VZn2CdGa3 (C2/m)

This crystal was derived from VZn3Ga3 (R-3m; itself a constructed crystal) by replacing 33.3% of the Zn by Cd in an ordered pattern.

Method
The geometry is from r2SCAN (500 eV cutoff) under symmetry constraints. Values from the hybrid HSE06, the machine-learned potential PET-MAD-S 1.6 and the hybrid HSEsol follow a separate relaxation.

Computing times, on virtual CPUs of a shared AMD EPYC server
Method | k-points | One run
r2SCAN | 8×8×8 | 1.7 min on 1 CPU
r2SCAN+SOC | 8×8×8 | 3 min on 2 CPUs
HSE06 | 7×7×7 | 2.9 min on 6 CPUs
HSEsol | 7×7×7 | 1.8 min on 6 CPUs
PET-MAD-S 1.6 | n/a | under 1 s on 1 CPU
One run is the wall time to compute the 7-atom cell from scratch, at fixed geometry with those k-points, plus any analysis of its bands, orbitals and charges, which differs between methods.

HSE06 tends to make a metal's bands too wide and its moments too large, so a GGA is often nearer to measurement. HSEsol tends to make a metal's bands too wide and its moments too large, so a GGA is often nearer to measurement. HSEsol is HSE06's screened hybrid on PBEsol in place of PBE. The density of states is a broadened average over interpolated bands, and can be 20% or more from the value at the Fermi level itself.

Properties
Property | r2SCAN | HSE06 | PET-MAD-S 1.6 | HSEsol
Formation energy (eV/atom) | −0.053 | −0.054 | −0.052 | n/a
Volume per atom (Å³) | 16.62 | 16.88 | 16.71 | 16.29
Bulk modulus (GPa) | 98 | 93 | 88 | 104
Density of states within 0.4 eV of E_F (states/eV per atom) | 0.31 | 0.26 | n/a | 0.25
Shear modulus (GPa) | 57 | 53 | 47 | 59
Debye temperature from elasticity (K) | 364 | 354 | 332 | 371

It has no band gap in r2SCAN. It has none in HSE06 or HSEsol either.

Stability
At 0 K, PBEsol in a DFT program finds no imaginary vibration at the zone centre.

Structure
{"space_group": "C2/m (No. 12)", "abc_angstrom": [9.414, 5.268, 5.661], "angles": [90, 124.03, 90], "sites": [["V", "2a", 0, 0, 0], ["Cd", "2c", 0, 0, 0.5], ["Zn", "4f", 0.25, 0.25, 0.5], ["Ga", "2b", 0, 0.5, 0], ["Ga", "4e", 0.25, 0.25, 0]]}